Relaxed structures: CuIn3P2S2

In CuIn3P2S2, one In atom in 12 (next to 2 P and 2 S) was replaced by Ga or Pb. All runs used one cell of 32 atoms, in which the atoms and the lattice relaxed.

CuIn3P2S2 (P-4m2), relaxed in r2SCAN+rVV10:
{"group": "P-4m2", "cell": {"a": 4.07, "c": 11.193}, "sites": [["Cu", "1a", 0, 0, 0], ["In", "1d", 0, 0, 0.5], ["In", "2f", 0.5, 0.5, 0.232], ["P", "2g", 0, 0.5, 0.3655], ["S", "2g", 0, 0.5, 0.8989]]}

Ga substituting for In (next to 2 P and 2 S) in CuIn3P2S2 (P-4m2), 1 in 12, relaxed in r2SCAN:
32
Lattice="0 8.1245 0 -8.1211 0 0 4.0605 4.0623 11.2008" pbc="T T T"
Cu -8.08 0.028 0.037
Cu -4.102 0.028 0.037
Cu -8.08 4.034 0.037
Cu -4.102 4.034 0.037
S -2.03 4.062 1.125
S -2.03 8.125 1.125
S -6.091 3.939 1.251
S -6.091 8.248 1.251
Ga -6.091 2.031 2.631
In -2.03 2.031 2.592
In -6.091 6.093 2.609
In -2.03 6.093 2.594
P -4.154 2.031 4
P 0.094 2.031 4
P -4.059 6.093 4.099
P -0.002 6.093 4.099
In -4.085 4.031 5.568
In 0.024 4.031 5.568
In -4.085 8.156 5.568
In 0.024 8.156 5.568
P -2.03 4.035 7.056
P 2.03 4.041 7.117
P 2.03 8.146 7.117
P -2.03 8.152 7.056
In -2.03 6.093 8.533
In 2.03 6.093 8.585
In -2.03 10.156 8.598
In 2.03 10.156 8.66
S -4.043 6.093 10.036
S -0.017 6.093 10.036
S -4.029 10.156 10.113
S -0.031 10.156 10.113

Ga substituting for In (next to 2 P and 2 S) in CuIn3P2S2 (P-4m2), 1 in 12, relaxed in PBEsol:
32
Lattice="0 8.0773 0 -8.0741 0 0 4.0371 4.0386 11.1304" pbc="T T T"
Cu -8.036 0.026 0.037
Cu -4.075 0.026 0.037
Cu -8.036 4.012 0.037
Cu -4.075 4.012 0.037
S -2.019 4.038 1.091
S -2.019 8.078 1.091
S -6.056 3.921 1.21
S -6.056 8.195 1.21
Ga -6.056 2.019 2.595
In -2.019 2.019 2.569
In -6.056 6.058 2.582
In -2.019 6.058 2.568
P -4.131 2.019 3.968
P 0.094 2.019 3.968
P -4.035 6.058 4.069
P -0.002 6.058 4.069
In -4.061 4.006 5.533
In 0.024 4.006 5.533
In -4.061 8.11 5.533
In 0.024 8.11 5.533
P -2.019 4.011 7.016
P -2.019 8.105 7.016
P 2.019 4.016 7.076
P 2.019 8.1 7.076
In -2.019 6.058 8.492
In 2.019 6.058 8.542
In -2.019 10.097 8.556
In 2.019 10.097 8.617
S -4.021 6.058 10.002
S -0.017 6.058 10.002
S -4.007 10.097 10.079
S -0.031 10.097 10.079

Pb substituting for In (next to 2 P and 2 S) in CuIn3P2S2 (P-4m2), 1 in 12, relaxed in r2SCAN:
32
Lattice="0 8.2481 0 -8.1867 0 0 4.0934 4.124 11.2901" pbc="T T T"
S -6.14 4.316 1.011
S -6.14 8.056 1.011
S -2.047 4.119 1.175
S -2.047 8.253 1.175
Pb -6.14 2.062 2.486
In -6.14 6.186 2.65
In -2.047 6.186 2.628
In -2.047 2.062 2.664
P -4.085 6.186 4.141
P -0.009 6.186 4.141
P -4.047 2.062 4.216
P -0.046 2.062 4.216
In -4.073 4.143 5.671
In -0.02 4.143 5.671
In -4.073 8.229 5.671
In -0.02 8.229 5.671
P -2.047 4.148 7.213
P 2.047 4.154 7.154
P -2.047 8.224 7.213
P 2.047 8.218 7.154
In 2.047 10.31 8.58
In -2.047 6.186 8.724
In 2.047 6.186 8.688
In -2.047 10.31 8.664
S -4.136 10.31 10.085
S 0.043 10.31 10.085
S -4.106 6.186 10.181
S 0.013 6.186 10.181
Cu 0.012 8.294 11.275
Cu 4.082 8.294 11.275
Cu 0.012 12.327 11.275
Cu 4.082 12.327 11.275

Pb substituting for In (next to 2 P and 2 S) in CuIn3P2S2 (P-4m2), 1 in 12, relaxed in PBEsol:
32
Lattice="0 8.189 0 -8.1341 0 0 4.0671 4.0945 11.2207" pbc="T T T"
S -6.101 4.275 0.984
S -6.101 8.008 0.984
S -2.034 4.09 1.135
S -2.034 8.194 1.135
Pb -6.101 2.047 2.466
In -2.034 2.047 2.632
In -6.101 6.142 2.623
In -2.034 6.142 2.598
P -4.058 6.142 4.11
P -0.009 6.142 4.11
P -4.024 2.047 4.18
P -0.043 2.047 4.18
In -4.047 4.114 5.636
In -0.02 4.114 5.636
In -4.047 8.17 5.636
In -0.02 8.17 5.636
P 2.034 4.123 7.114
P 2.034 8.161 7.114
P -2.034 4.116 7.172
P -2.034 8.167 7.172
In 2.034 10.236 8.545
In 2.034 6.142 8.644
In -2.034 10.236 8.626
In -2.034 6.142 8.678
S -4.08 6.142 10.146
S 0.013 6.142 10.146
S -4.107 10.236 10.058
S 0.04 10.236 10.058
Cu 0.017 8.224 11.204
Cu 4.05 8.224 11.204
Cu 0.017 12.248 11.204
Cu 4.05 12.248 11.204

Pb substituting for In (next to 2 P and 2 S) in CuIn3P2S2 (P-4m2), 1 in 12, relaxed in r2SCAN+rVV10:
32
Lattice="0 8.2193 0 -8.157 0 0 4.0785 4.1097 11.2272" pbc="T T T"
S -6.118 4.306 0.997
S -6.118 8.023 0.997
S -2.039 4.103 1.16
S -2.039 8.226 1.16
Pb -6.118 2.055 2.455
In -2.039 2.055 2.647
In -6.118 6.164 2.638
In -2.039 6.164 2.603
P -4.067 6.164 4.117
P -0.012 6.164 4.117
P -4.039 2.055 4.187
P -0.039 2.055 4.187
In -4.058 4.129 5.639
In -0.021 4.129 5.639
In -4.058 8.2 5.639
In -0.021 8.2 5.639
P 2.039 4.143 7.117
P 2.039 8.186 7.117
P -2.039 4.133 7.178
P -2.039 8.196 7.178
In 2.039 10.274 8.531
In -2.039 10.274 8.626
In -2.039 6.164 8.682
In 2.039 6.164 8.65
S -4.125 10.274 10.036
S 0.046 10.274 10.036
S -4.09 6.164 10.138
S 0.012 6.164 10.138
Cu 0.016 8.263 11.211
Cu 4.063 8.263 11.211
Cu 0.016 12.285 11.211
Cu 4.063 12.285 11.211
